Relaxed point defects in TiSnBa2O6 (Fm-3m)

Each is one defect in a periodic cell, named by the atoms that it adds and removes. Nearby atoms may have rearranged, and its site needn't be the most stable one. Unless it was free, the lattice is the bulk crystal's, which may come from another functional.

Ba in place of one Sn atom (Ba13O36Sn5Ti6, charge -2), relaxed in r2SCAN:
60
Lattice="8.1241 4.062 -4.062 4.062 -8.1241 -4.062 -4.062 -4.062 -8.1241" pbc="T T T"
Ba 6.087 -6.105 -14.227
Ti 4.061 -8.126 -12.27
O 2.053 -8.145 -12.244
O 6.049 -8.136 -12.239
O 4.055 -6.135 -12.237
O 8.035 -6.06 -12.164
Sn 4.061 -4.066 -12.189
O 6.068 -4.067 -12.176
Ti 8.039 -4.056 -12.192
O 4.068 -1.994 -12.144
Ti 4.062 -0.007 -12.103
O 4.05 -8.137 -10.489
Ba 2.026 -10.167 -10.168
Ba 2.028 -6.093 -10.162
Ba 6.083 -6.09 -10.162
O 0.082 -4.083 -10.184
O 8.055 -4.082 -10.193
O -0.086 -8.103 -10.124
O 4.05 -4.02 -10.117
Ba 2.035 -2.025 -10.149
Ba 6.087 -2.025 -10.147
O 4.09 0.021 -10.131
O -0.03 -2.01 -8.193
O 1.693 -8.155 -8.139
Ba 4.062 -8.125 -8.126
O -0.064 -6.128 -8.14
O 8.195 -6.134 -8.146
O 4.034 -5.761 -8.097
O -2.055 -4.054 -8.072
Sn -0.001 -4.064 -8.125
Sn 8.123 -4.086 -8.146
O 10.194 -4.062 -8.067
O 2.052 -3.994 -8.101
Ti 4.06 -3.98 -8.127
O 6.049 -4.02 -8.127
O 8.143 -2.058 -8.15
O 4.041 -2.008 -8.101
Ti 8.122 -0.084 -8.122
Sn 4.059 0.02 -8.103
O 6.133 -0.044 -8.123
Ba 2.028 -6.083 -6.082
Ba 6.092 -6.087 -6.08
O 0.015 -4.132 -6.07
O 8.093 -4.091 -6.118
O 4.042 -3.99 -6.115
Ba 2.034 -2.046 -6.102
Ba 6.097 -2.043 -6.102
O 8.134 -0.053 -6.133
O 4.129 0.015 -6.054
Ba 6.099 2.023 -6.088
O 4.06 -8.094 -5.76
O 2.007 -4.134 -4.088
Sn 4.061 -4.064 -4.062
O 0.026 -2.365 -4.072
Ti 4.146 -0.009 -4.056
O 6.116 0.001 -4.07
O 4.089 -6.117 -3.985
O 4.138 -2.003 -4.042
O 2.367 -0.009 -4.049
Ba 2.032 -2.037 -2.028

Ba in place of one Sn atom (Ba13O36Sn5Ti6, charge -1, atomic moments summing to 0.9 μB), loosely relaxed in r2SCAN:
60
Lattice="8.1241 4.062 -4.062 4.062 -8.1241 -4.062 -4.062 -4.062 -8.1241" pbc="T T T"
Ti 8.117 -8.099 -16.161
Ba 6.095 -6.104 -14.226
Ti 4.065 -8.165 -12.305
O 2.048 -8.149 -12.268
O 4.062 -6.128 -12.268
O 6.043 -8.157 -12.24
O 8.026 -6.064 -12.173
Sn 4.06 -4.057 -12.179
O 6.066 -4.057 -12.184
Ti 8.031 -4.055 -12.194
O 4.06 -1.993 -12.139
O 4.029 -7.994 -10.51
Ba 2.003 -10.15 -10.157
Ba 2.027 -6.089 -10.157
Ba 6.082 -6.091 -10.154
O 0.072 -4.069 -10.18
O 8.04 -4.077 -10.188
Ba 2.045 -2.032 -10.155
Ba 6.074 -2.032 -10.153
O -0.071 -8.11 -10.124
O 4.053 -4.012 -10.115
O 4.086 0.016 -10.136
Ba 4.062 -8.156 -8.154
O 4.002 -5.775 -8.175
Sn 8.123 -4.093 -8.152
O -0.039 -1.992 -8.153
Ti 8.118 -0.121 -8.164
O 1.684 -8.166 -8.11
O -0.052 -6.122 -8.12
O 8.218 -6.129 -8.139
Sn 0 -4.06 -8.122
O 2.045 -3.97 -8.085
Ti 4.067 -3.977 -8.094
O 6.043 -4.036 -8.108
O 10.201 -4.038 -8.079
O 8.129 -2.061 -8.145
O 4.049 -2.015 -8.102
Sn 4.06 0.019 -8.104
O 6.142 -0.039 -8.14
O -2.047 -4.043 -8.049
Ba 2.027 -6.107 -6.109
Ba 6.095 -6.112 -6.1
O 8.101 -4.084 -6.122
O 4.033 -4.019 -6.128
Ba 2.055 -2.031 -6.083
Ba 6.088 -2.043 -6.1
O 8.13 -0.086 -6.126
O 4.137 0.01 -6.061
Ba 6.1 2.031 -6.089
O 0.021 -4.084 -6.05
O 4.09 -8.159 -5.772
O 2.011 -4.166 -4.1
Sn 4.06 -4.065 -4.063
O 4.113 -2.004 -4.054
O 2.374 0.034 -4.064
Ti 4.15 -0.009 -4.053
O 6.116 -0.011 -4.066
O 4.103 -6.129 -4.006
O 0.057 -2.387 -3.911
Ba 2.034 -2.024 -2.02

Ti in place of one O atom (Ba12O35Sn6Ti7, charge +2, atomic moments summing to 1.8 μB), loosely relaxed in r2SCAN:
60
Lattice="8.1241 4.062 -4.062 4.062 -8.1241 -4.062 -4.062 -4.062 -8.1241" pbc="T T T"
Ba 6.058 -6.03 -14.195
O 4.056 -1.988 -12.44
O 6.132 -8.076 -12.302
O 8.098 -6.044 -12.273
O 2.091 -8.121 -12.186
Ti 4.068 -8.11 -12.204
O 4.114 -6.108 -12.166
Sn 4.041 -4.069 -12.195
O 6.076 -3.76 -12.106
Ti 5.868 -1.552 -11.914
O 4.666 -0.263 -10.602
O 0.079 -4.059 -10.297
O 4.081 -8.094 -10.22
Ba 2.005 -6.066 -10.182
Ba 6.084 -6.07 -10.151
O 8.154 -4.112 -10.161
Ba 2.054 -10.135 -10.137
O -0.028 -8.09 -10.107
O 4.037 -4.004 -10.081
Ba 2.072 -2.041 -10.137
Ba 6.18 -2.24 -9.501
Sn 4.047 -8.084 -8.171
O 3.991 -6.021 -8.157
Sn -0.119 -3.953 -8.161
Ti 0.017 -8.096 -8.132
O 1.943 -8.064 -8.141
O -0.164 -6.164 -8.055
O 8.172 -6.143 -8.105
O 1.994 -4.07 -8.113
Ti 3.933 -4.12 -8.086
Sn 8.148 -4.116 -8.06
O 4.027 -2.059 -8.064
O 0.099 -1.878 -8.127
Sn 4.082 0.014 -8.051
O 6.128 0.01 -8.053
O 6.049 -4.174 -8.002
O 10.2 -4.072 -8.01
O 8.208 -2.022 -8.033
O 4.056 -8.028 -6.102
Ba 6.101 -6.058 -6.142
Ba 1.926 -6.035 -6.124
O 4.015 -4.101 -6.148
Ba 2.029 -2.001 -6.127
O 8.18 -0.02 -6.146
Ba 6.087 2.024 -6.131
O 8.134 -4.05 -6.018
Ba 6.101 -2.028 -6.007
O 4.057 0.053 -6.039
O 0.009 -4.066 -5.939
Ti 3.894 -7.984 -4.205
O 2.009 -4.069 -4.088
Sn 4.084 -4.054 -4.084
Ti 0.018 -4.038 -4.057
O -0.024 -2.043 -4.066
O 4.087 -1.987 -4.129
O 6.067 0.018 -4.109
O 2.068 0.05 -4.094
Ti 4.092 0.052 -4.07
O 4.115 -6.126 -4.044
Ba 2.08 -2.054 -2.429

Ti in place of one O atom (Ba12O35Sn6Ti7, charge +4), loosely relaxed in r2SCAN:
60
Lattice="8.1241 4.062 -4.062 4.062 -8.1241 -4.062 -4.062 -4.062 -8.1241" pbc="T T T"
Ba 6.053 -6.037 -14.199
O 4.462 -1.882 -12.423
O 6.15 -8.053 -12.31
O 8.2 -6.066 -12.26
O 2.08 -8.147 -12.202
Ti 4.051 -8.07 -12.21
O 4.045 -6.134 -12.186
Ti 8.07 -4.172 -12.187
Sn 4.105 -4.079 -12.186
O 6.146 -4.17 -12.147
O 4.727 -0.15 -10.637
O 0.085 -4.061 -10.264
O 4.089 -8.093 -10.227
Ba 2.029 -6.082 -10.199
O 8.144 -4.112 -10.163
Ba 2.055 -10.061 -10.146
O -0.04 -8.069 -10.11
Ba 6.077 -6.119 -10.141
O 4.069 -4.012 -10.099
Ba 2.098 -2.034 -10.142
Ba 6.12 -2.354 -9.493
Sn 4.026 -8.096 -8.172
Sn 0.031 -3.871 -8.218
O 1.925 -8.017 -8.142
O 8.156 -6.153 -8.094
O 4.02 -6.032 -8.136
O 2.027 -4.112 -8.112
Sn 8.149 -4.136 -8.054
O 4.006 -2.069 -8.078
O 8.201 -2.035 -8.059
O 0.105 -1.883 -8.136
O 6.124 -0.046 -8.053
Ti 8.095 0.016 -8.13
O -0.476 -6.078 -7.99
Ti 3.963 -4.155 -8.048
O 6.048 -4.187 -7.975
O 10.212 -4.136 -8.031
Sn 4.089 -0.008 -8.036
Ti -2.116 -5.252 -7.64
Ba 1.862 -6.035 -6.162
O 8.174 0.016 -6.161
O 4.041 -8.042 -6.078
Ba 6.101 -6.058 -6.13
O -0.233 -4.131 -6.089
O 4.014 -4.097 -6.149
Ba 2.031 -1.973 -6.11
Ba 6.103 2.011 -6.12
O 8.151 -4.055 -6.022
Ba 6.1 -2.01 -5.997
O 4.062 0.049 -6.017
Ti 3.818 -7.901 -4.251
O 1.953 -4.032 -4.167
O 4.021 -6.104 -4.068
Sn 4.061 -4.026 -4.088
O -0.059 -2.064 -4.1
O 4.112 -1.965 -4.11
O 2.066 0.022 -4.053
Ti 4.085 0.049 -4.074
O 6.13 0.108 -4.097
Ba 2.056 -2.084 -2.36

Ti in place of one O atom (Ba12O35Sn6Ti7, charge +6), loosely relaxed in r2SCAN:
60
Lattice="8.1241 4.062 -4.062 4.062 -8.1241 -4.062 -4.062 -4.062 -8.1241" pbc="T T T"
Ti 8.037 -7.995 -15.946
Ba 6.025 -5.969 -14.18
Ti 5.649 -2.355 -12.603
O 2.064 -8.154 -12.265
Ti 4.023 -8.138 -12.298
O 4.014 -6.162 -12.324
O 6.029 -8.111 -12.246
O 8.094 -5.972 -12.152
Ti 8.196 -4.122 -12.147
Sn 3.882 -4.227 -11.998
O 6.072 -3.98 -11.851
O 4.09 -1.999 -11.737
O 3.998 -8.075 -10.367
O -0.011 -4.034 -10.321
Ba 2.023 -10.067 -10.19
Ba 1.913 -6.118 -10.197
Ba 6.081 -6.064 -10.155
O 8.194 -3.953 -10.207
O -0.083 -8.12 -10.129
Ba 1.958 -2.042 -10.085
O 4.149 0.167 -10.11
O 3.935 -4.208 -10.014
Ba 6.089 -2.035 -9.769
O -2.336 -4.378 -8.52
Sn 4.037 -8.061 -8.407
O -0.48 -6.12 -8.276
Sn -0.082 -4.072 -8.256
O 8.162 -6.086 -8.203
O 10.294 -4.086 -8.2
O -0.119 -2.044 -8.162
O 1.965 -8.047 -8.133
O 1.962 -4.153 -8.113
Ti 4.008 -4.096 -8.086
O 6.031 -4.076 -8.127
Sn 8.15 -4.027 -8.142
O 4.008 -2.075 -8.137
Sn 4.028 0.038 -8.071
O 4.006 -6.116 -7.99
O 8.15 -1.888 -8.041
O 6.177 0.06 -8.023
Ba 2.017 -2.024 -6.277
Ba 6.107 -6.052 -6.182
O 4.018 -4.092 -6.183
Ba 1.995 -6.047 -6.121
O -0.155 -4.083 -6.117
O 8.149 -4.079 -6.113
Ba 6.039 -2.062 -6.121
O 4.058 0.089 -6.07
Ba 6.149 2.046 -6.123
O 8.594 0.607 -5.7
Ti -0.007 -4.024 -4.283
O 4.151 -1.996 -4.255
O 4.095 -6.193 -4.157
O 1.942 -4.051 -4.19
O 2.022 0.132 -4.206
O 6.013 0.072 -4.169
Ti 4.122 0.169 -4.18
Sn 4.08 -4.09 -4.132
O -0.041 -1.967 -4.111
Ba 2.254 -1.862 -2.815

Ti in place of one O atom (Ba12O35Sn6Ti7, charge -2), loosely relaxed in r2SCAN:
60
Lattice="8.1241 4.062 -4.062 4.062 -8.1241 -4.062 -4.062 -4.062 -8.1241" pbc="T T T"
Ba 6.111 -6.092 -14.192
O 2.115 -8.161 -12.196
Ti 4.089 -8.137 -12.154
O 4.059 -6.158 -12.163
Sn 4.062 -4.156 -12.177
O 6.141 -4.115 -12.174
O 6.07 -8.051 -12.132
O 8.163 -6.059 -12.143
O 4.074 -2.179 -12.144
Ti 3.803 -0.334 -11.839
O 0.133 -4.085 -10.306
O 4.087 -8.108 -10.171
Ba 6.104 -6.094 -10.163
O 8.103 -4.048 -10.224
Ba 2.051 -10.155 -10.062
O 0.009 -8.139 -10.105
Ba 2.021 -6.113 -10.134
O 4.024 -4.107 -10.091
Ba 1.977 -2.104 -10.084
Ba 6.116 -2.049 -10.136
O 4.067 -0.037 -9.998
O 10.096 -3.928 -8.254
O 8.199 -6.109 -8.192
O 6.048 -3.984 -8.214
Sn 8.125 -4.011 -8.179
O 2.011 -8.163 -8.138
Ti 0.022 -8.129 -8.11
Sn 4.096 -8.127 -8.122
O 0.061 -6.215 -8.129
O 4.067 -6.047 -8.102
Sn -0.175 -4.057 -8.131
O 2.006 -4.074 -8.112
Ti 3.994 -4.055 -8.135
O 4.026 -2.094 -8.086
O 8.095 -1.965 -8.141
O 0.138 -1.879 -8.108
O 6.14 -0.01 -8.072
Sn 4.064 -0.011 -8.025
Ba 6.314 -5.785 -6.377
O 4.085 -8.245 -6.084
Ba 2.059 -6.082 -6.112
O 4.08 -4.074 -6.148
O 8.203 -3.99 -6.081
Ba 2.023 -2.057 -6.076
Ba 6.105 -2.018 -6.089
O 8.162 -0.04 -6.127
Ba 6.114 2.003 -6.094
O 0.061 -4.064 -5.977
O 4.058 -0.028 -6.026
Ti 5.31 -7.46 -4.765
Ti 0.024 -4.083 -4.062
Sn 4.1 -4.073 -4.064
O 0.016 -2.085 -4.065
O 4.095 -2.02 -4.08
O 6.071 -0.05 -4.13
O 4.104 -6.125 -3.961
O 2.011 -4.055 -4.023
O 2.112 -0.001 -4.028
Ti 4.082 -0.028 -4.046
Ba 2.053 -2.142 -2.042

Ti in place of one O atom (Ba12O35Sn6Ti7, charge -4, atomic moments summing to 1.7 μB), loosely relaxed in r2SCAN:
60
Lattice="8.1241 4.062 -4.062 4.062 -8.1241 -4.062 -4.062 -4.062 -8.1241" pbc="T T T"
Ba 6.12 -6.07 -14.177
O 4.356 -8.019 -13.95
O 2.112 -8.167 -12.239
O 8.162 -6.09 -12.152
Sn 4.045 -4.161 -12.165
O 6.1 -4.098 -12.164
Ti 4.109 -8.132 -12.13
O 4.085 -6.152 -12.071
O 4 -2.167 -12.146
O 6.083 -8.006 -11.961
Ti 3.825 -0.315 -11.886
O 0.139 -4.161 -10.316
O 8.142 -4.062 -10.284
Ba 6.129 -2.04 -10.166
O 0.06 -8.145 -10.129
O 4.057 -8.097 -10.105
Ba 2.015 -6.127 -10.133
Ba 6.12 -6.066 -10.143
O 3.89 -4.103 -10.113
Ba 1.945 -2.114 -10.082
Ba 2.069 -10.139 -10.003
O 3.967 -0.062 -10.026
O 10.165 -3.894 -8.313
O 5.716 -3.798 -8.314
O 0.003 -6.189 -8.159
Sn 8.159 -3.992 -8.203
O 8.152 -1.926 -8.186
Ti 0.026 -8.13 -8.122
O 2.05 -8.139 -8.074
Sn 4.11 -8.112 -8.088
O 4.074 -6.047 -8.09
O 1.913 -4.085 -8.12
Sn -0.188 -4.041 -8.149
Ti 3.947 -4.046 -8.139
O 3.839 -2.072 -8.085
O 6.091 -0.043 -8.098
O 0.153 -1.878 -8.027
Sn 4.034 -0.029 -8.032
Ba 6.426 -5.671 -6.555
Ba 2.018 -6.054 -6.144
O 4.049 -4.117 -6.138
Ba 2.01 -2.062 -6.051
Ba 6.123 -2.049 -6.127
O 8.157 -0.037 -6.107
Ba 6.117 1.987 -6.112
O 4.16 -8.224 -6.046
O 0.021 -4.064 -6.006
O 4.103 -0.121 -6.04
Ti 5.381 -7.331 -4.796
O 6.094 -0.212 -4.162
O 4.356 1.754 -4.176
Ti 0.019 -4.07 -4.064
Sn 4.109 -4.094 -4.072
O 4.08 -2.08 -4.097
Ti 4.111 -0.062 -4.064
O 2.056 -4.081 -4.031
O 0.043 -2.047 -4.018
O 2.114 0.041 -4.046
O 4.121 -6.126 -3.922
Ba 2.074 -2.149 -2.046

Ti in place of one O atom (Ba12O35Sn6Ti7, charge +3, atomic moments summing to 0.9 μB), loosely relaxed in r2SCAN:
60
Lattice="8.1241 4.062 -4.062 4.062 -8.1241 -4.062 -4.062 -4.062 -8.1241" pbc="T T T"
Ba 6.056 -6.037 -14.199
O 4.285 -1.958 -12.418
O 6.151 -8.058 -12.31
O 8.182 -6.061 -12.271
O 2.082 -8.144 -12.198
Ti 4.062 -8.085 -12.214
O 4.055 -6.134 -12.177
Sn 4.087 -4.08 -12.187
Ti 8.065 -4.11 -12.193
O 6.137 -4.137 -12.141
O 4.697 -0.18 -10.593
O 0.082 -4.066 -10.274
O 4.089 -8.095 -10.227
Ba 2.02 -6.072 -10.198
O 8.159 -4.119 -10.16
Ba 2.063 -10.064 -10.137
O -0.034 -8.068 -10.109
Ba 6.089 -6.114 -10.146
O 4.071 -4.013 -10.091
Ba 2.098 -2.045 -10.138
Ba 6.183 -2.341 -9.529
Sn 4.032 -8.088 -8.181
Sn -0.024 -3.899 -8.197
O 1.928 -8.011 -8.146
O 8.157 -6.155 -8.097
O 4.017 -6.024 -8.148
O 2.011 -4.103 -8.116
Ti 3.964 -4.139 -8.07
Sn 8.155 -4.133 -8.056
O 4.03 -2.066 -8.091
O 0.116 -1.878 -8.132
O 6.135 -0.037 -8.059
O -0.448 -6.097 -8.009
O 6.052 -4.183 -7.988
O 10.208 -4.132 -8.024
O 8.205 -2.04 -8.049
Sn 4.097 -0.001 -8.046
Ti -2.246 -5.258 -7.683
Ba 1.878 -6.028 -6.154
O 4.012 -4.093 -6.153
O 8.175 -0.001 -6.151
O 4.027 -8.026 -6.107
Ba 6.111 -6.059 -6.134
Ba 2.037 -1.981 -6.117
Ba 6.096 2.013 -6.124
O -0.11 -4.091 -6.006
O 8.148 -4.059 -6.02
Ba 6.107 -2.017 -6.007
O 4.067 0.043 -6.026
Ti 3.848 -7.909 -4.274
O 4.047 -6.097 -4.062
Ti -0.01 -4.035 -4.067
O 1.978 -4.03 -4.123
Sn 4.069 -4.025 -4.09
O -0.048 -2.052 -4.074
O 4.1 -1.971 -4.114
O 2.064 0.019 -4.058
Ti 4.09 0.045 -4.067
O 6.105 0.07 -4.097
Ba 2.066 -2.08 -2.351

Ti in place of one O atom (Ba12O35Sn6Ti7, charge +1, atomic moments summing to 2.6 μB), loosely relaxed in r2SCAN:
60
Lattice="8.1241 4.062 -4.062 4.062 -8.1241 -4.062 -4.062 -4.062 -8.1241" pbc="T T T"
Ba 6.063 -6.031 -14.183
O 4.061 -2.008 -12.449
O 2.059 -8.121 -12.19
Ti 4.068 -8.102 -12.183
O 4.078 -6.093 -12.161
O 8.03 -5.945 -12.163
Sn 4.04 -4.06 -12.195
O 5.993 -8.063 -12.139
O 6.084 -3.763 -12.095
O 4.93 -0.261 -10.834
O 0.1 -4.044 -10.325
O 4.014 -8.1 -10.205
Ba 1.995 -6.067 -10.18
Ba 2.04 -10.141 -10.133
O -0.026 -8.1 -10.105
Ba 6.067 -6.047 -10.134
O 8.157 -4.062 -10.13
O 4.026 -3.998 -10.087
Ba 2.065 -2.041 -10.127
Ba 6.139 -2.203 -9.503
Sn 4.037 -8.083 -8.177
O 3.984 -6.035 -8.161
Sn -0.115 -3.95 -8.173
Ti 0.02 -8.1 -8.117
O 1.944 -8.085 -8.125
O -0.122 -6.165 -8.068
O 8.173 -6.132 -8.116
O 1.983 -4.077 -8.114
Ti 3.93 -4.11 -8.072
Sn 8.154 -4.102 -8.058
O 0.073 -1.881 -8.129
Sn 4.029 0.037 -8.074
O 6.049 -4.175 -8.001
O 10.22 -4.086 -7.976
O 4.008 -2.151 -8.002
O 8.205 -2.02 -8.031
O 6.195 0.009 -8.001
Ti -2.18 -5.656 -7.932
O 4.069 -8.033 -6.128
Ba 6.107 -6.054 -6.141
Ba 1.925 -6.037 -6.117
O 4.01 -4.141 -6.14
Ba 2.008 -2.012 -6.119
O 8.221 -0.025 -6.137
O 4.059 0.056 -6.056
Ba 6.083 2.026 -6.129
O 8.139 -4.044 -6.016
Ba 6.095 -2.029 -6.007
O 0.015 -4.063 -5.941
Ti 3.926 -8.01 -4.237
Ti -0.002 -4.05 -4.053
O 2.026 -4.084 -4.088
Sn 4.081 -4.067 -4.08
O -0.021 -2.039 -4.07
O 4.083 -1.98 -4.145
O 6.064 0.029 -4.129
O 2.068 0.056 -4.114
Ti 4.093 0.056 -4.091
O 4.106 -6.141 -4.047
Ba 2.077 -2.054 -2.478

Ti in place of one O atom (Ba12O35Sn6Ti7, charge +5, atomic moments summing to 0.9 μB), relaxed in r2SCAN:
60
Lattice="8.1241 4.062 -4.062 4.062 -8.1241 -4.062 -4.062 -4.062 -8.1241" pbc="T T T"
Ba 6.003 -6.014 -14.174
O 6.089 -8.067 -12.259
O 2.069 -8.127 -12.174
Ti 4.014 -8.088 -12.191
O 4.044 -6.122 -12.161
O 8.08 -6.04 -12.216
Ti 8.215 -4.166 -12.174
Sn 3.951 -4.101 -12.129
O 6.066 -3.915 -12.143
Ti 6.063 -2.018 -12.128
O 4.129 -1.923 -12.064
O 4.042 -8.094 -10.234
Ba 1.965 -6.072 -10.152
O 8.126 -4.061 -10.172
Ba 2.066 -10.119 -10.15
O -0.045 -8.111 -10.072
Ba 6.044 -6.032 -10.102
O -0.087 -4.055 -10.136
O 4.048 -4.027 -10.051
Ba 1.995 -2.045 -10.076
Ba 6.066 -2.093 -9.481
Sn 4.031 -8.079 -8.216
O 1.945 -8.09 -8.116
O -0.165 -6.079 -8.094
O 3.989 -6.038 -8.101
Ti 3.991 -4.151 -8.056
O 2.048 -4.079 -8.08
Sn 8.141 -4.077 -8.059
Sn 0.022 -3.962 -8.084
O -0.025 -1.953 -8.092
O 6.015 0.08 -8.121
O 8.146 -6.116 -8.05
O -2.164 -4.144 -7.971
O 6.031 -4.117 -8.003
O 10.264 -4.072 -8.009
O 3.978 -2.006 -8.05
O 8.14 -1.974 -8.024
Sn 3.999 0.032 -7.867
O 4.018 -8.099 -6.101
Ba 1.926 -6.039 -6.094
Ba 6.109 -6.045 -6.097
O 4.012 -4.105 -6.106
Ba 2.016 -2.011 -6.119
O 8.091 0.076 -6.104
Ba 6.086 2.01 -6.065
O -0.064 -4.077 -6.008
O 8.131 -4.044 -6.005
Ba 6.057 -2.039 -5.982
O 4.046 0.085 -5.908
Ti 3.953 -8.007 -4.323
O 1.945 -4.088 -4.093
Sn 4.071 -4.067 -4.052
O -0.068 -2.046 -4.102
O 4.077 -1.98 -4.086
O 2.034 0.086 -4.084
O 4.061 -6.187 -3.967
Ti 0.005 -4.042 -4.05
Ti 4.057 0.094 -3.999
O 6.003 0.052 -3.988
Ba 2.031 -2 -2.608

Ti in place of one O atom (Ba12O35Sn6Ti7, charge -1, atomic moments summing to 0.9 μB), loosely relaxed in r2SCAN:
60
Lattice="8.1241 4.062 -4.062 4.062 -8.1241 -4.062 -4.062 -4.062 -8.1241" pbc="T T T"
Ba 6.11 -6.092 -14.194
O 2.109 -8.124 -12.208
Ti 4.083 -8.14 -12.156
O 4.08 -6.157 -12.156
Sn 4.059 -4.16 -12.174
O 6.152 -4.104 -12.181
Ti 8.135 -4.064 -12.168
O 4.06 -2.18 -12.15
O 6.065 -8.074 -12.135
O 8.16 -6.061 -12.144
Ti 3.772 -0.362 -11.82
O 0.114 -4.085 -10.309
O 4.067 -8.116 -10.175
Ba 6.108 -6.098 -10.164
O 8.104 -4.048 -10.229
O 0.039 -8.139 -10.1
Ba 2.022 -6.115 -10.131
O 4.023 -4.101 -10.085
Ba 1.954 -2.108 -10.081
Ba 6.113 -2.053 -10.135
Ba 2.047 -10.144 -10.041
O 4.073 -0.027 -10.007
O 10.104 -3.931 -8.255
O 8.194 -6.107 -8.189
O 6.055 -3.972 -8.219
Sn 8.128 -4.009 -8.18
O 2.019 -8.162 -8.11
Sn 4.097 -8.131 -8.125
O 0.067 -6.219 -8.127
O 4.083 -6.048 -8.107
Sn -0.169 -4.064 -8.125
O 2.023 -4.075 -8.112
Ti 3.993 -4.052 -8.137
O 4.024 -2.102 -8.09
O 8.1 -1.96 -8.138
O 0.112 -1.878 -8.105
O 6.153 -0.005 -8.079
Ti 8.134 -0.021 -8.126
Sn 4.06 -0.013 -8.026
Ba 6.304 -5.762 -6.418
O 4.113 -8.233 -6.09
Ba 2.055 -6.082 -6.109
O 4.083 -4.079 -6.141
O 8.195 -3.996 -6.08
Ba 2.023 -2.059 -6.074
Ba 6.108 -2.023 -6.089
O 8.163 -0.04 -6.126
Ba 6.11 2.006 -6.096
O 0.065 -4.065 -5.971
O 4.077 -0.034 -6.029
Ti 5.314 -7.46 -4.752
Sn 4.098 -4.069 -4.058
O 0.042 -2.091 -4.058
O 4.064 -2.016 -4.07
O 6.064 -0.057 -4.116
O 2.109 0.021 -4.06
O 4.126 -6.109 -3.97
O 2.02 -4.086 -4.029
Ti 4.081 -0.033 -4.047
Ba 2.048 -2.154 -2.048

Ti in place of one O atom (Ba12O35Sn6Ti7, charge -3, atomic moments summing to 2.4 μB), loosely relaxed in r2SCAN:
60
Lattice="8.1241 4.062 -4.062 4.062 -8.1241 -4.062 -4.062 -4.062 -8.1241" pbc="T T T"
Ba 6.115 -6.074 -14.164
O 2.105 -8.175 -12.241
O 8.173 -6.083 -12.175
Sn 4.055 -4.157 -12.163
O 6.127 -4.1 -12.167
Ti 4.105 -8.133 -12.134
O 4.1 -6.149 -12.078
O 4.054 -2.14 -12.127
O 6.097 -8.015 -11.996
Ti 3.772 -0.319 -11.881
O 0.107 -4.134 -10.295
O 8.141 -4.051 -10.292
O 0.062 -8.159 -10.128
O 4.062 -8.109 -10.106
Ba 2.019 -6.132 -10.145
Ba 6.118 -6.079 -10.137
O 3.905 -4.099 -10.113
Ba 1.929 -2.128 -10.075
Ba 6.122 -2.044 -10.146
O 4.027 -0.074 -10.056
Ba 2.091 -10.122 -10.031
O 10.151 -3.9 -8.307
O 5.708 -3.782 -8.302
Sn 8.153 -3.999 -8.198
O 2.029 -8.151 -8.09
Ti 0.026 -8.129 -8.119
Sn 4.103 -8.115 -8.084
O 0.02 -6.223 -8.144
O 4.061 -6.051 -8.089
Sn -0.176 -4.056 -8.132
O 1.906 -4.094 -8.115
Ti 3.94 -4.043 -8.144
O 3.837 -2.068 -8.095
O 0.127 -1.894 -8.06
O 8.156 -1.91 -8.139
O 6.12 -0.04 -8.105
Sn 4.047 -0.03 -8.039
Ba 6.406 -5.637 -6.57
Ba 2.032 -6.061 -6.131
O 4.033 -4.111 -6.136
Ba 6.117 -2.051 -6.105
Ba 2.015 -2.044 -6.055
O 8.158 -0.022 -6.108
Ba 6.115 1.969 -6.121
O 4.125 -8.212 -6.039
O 0.031 -4.049 -5.968
O 4.116 -0.114 -6.044
O 8.398 -3.965 -5.839
Ti 5.419 -7.329 -4.818
O 4.342 1.762 -4.17
Ti 0.027 -4.077 -4.06
Sn 4.1 -4.103 -4.074
O 4.077 -2.084 -4.085
O 6.104 -0.183 -4.139
Ti 4.103 -0.059 -4.059
O 4.096 -6.14 -3.956
O 2.026 -4.086 -4.029
O 0.049 -2.059 -4.021
O 2.106 0.041 -4.036
Ba 2.088 -2.146 -2.064

Ti in place of one Ba atom (Ba11O36Sn6Ti7, charge +2), loosely relaxed in r2SCAN:
60
Lattice="8.1241 4.062 -4.062 4.062 -8.1241 -4.062 -4.062 -4.062 -8.1241" pbc="T T T"
Ba 6.103 -6.102 -14.194
O 8.581 -6.16 -12.648
O 2.09 -8.104 -12.227
Ti 3.994 -8.144 -12.16
O 6.071 -8.019 -12.23
O 4.029 -6.114 -12.19
O 6.176 -4.158 -12.209
Sn 4.064 -4.067 -12.182
O 4.154 -1.958 -12.227
O 4.083 -8.109 -10.234
Ba 2.046 -6.073 -10.175
O 8.141 -4.171 -10.235
O -0.069 -4.07 -10.17
Ba 6.106 -2.23 -10.176
Ba 2.021 -2.032 -10.162
O 4.279 -0.045 -10.181
O -0.038 -7.976 -10.116
Ba 6.046 -6.092 -10.136
O 4.033 -4.038 -10.093
O 6.108 -0.034 -8.348
Ti 0.085 -8.054 -8.221
Sn 4.037 -8.138 -8.182
O 0.088 -1.926 -8.213
O 8.147 -1.945 -8.235
O 1.984 -7.99 -8.087
O -0.073 -6.088 -8.053
O 8.108 -6.143 -8.097
O 4.069 -6.045 -8.133
Ti 4.053 -4.084 -8.091
O 6.029 -4.053 -8.126
Sn 8.12 -4.068 -8.135
O 10.238 -4.089 -8.104
Sn -0.015 -3.986 -8.118
O 4.036 -2.081 -8.093
Sn 3.993 -0.046 -8.061
O 2.032 -4.072 -8.04
O -2.093 -3.772 -7.806
O 8.078 -0.019 -6.178
Ba 2.04 -6.081 -6.113
Ba 6.104 -6.057 -6.088
O 4.056 -4.088 -6.123
O 8.132 -3.999 -6.091
Ba 6.093 -2.055 -6.083
Ba 2.001 -2 -6.083
O 4.097 0.081 -6.056
Ba 6.079 2.042 -6.121
O 4.112 -8.078 -6.033
O -0.341 -3.754 -6.04
Ti -2.249 -3.087 -5.894
Ti 3.995 -8.103 -4.171
O 1.954 -4.015 -4.116
O 4.07 -1.969 -4.095
O 2.065 -0.014 -4.078
O 6.041 0.045 -4.056
O 3.997 -6.133 -3.997
Sn 4.102 -4.07 -4.042
Ti 0.088 -4.046 -3.992
O -0.063 -2.07 -3.998
Ti 4.053 0.017 -4.046
Ba 2.045 -2.005 -2.053
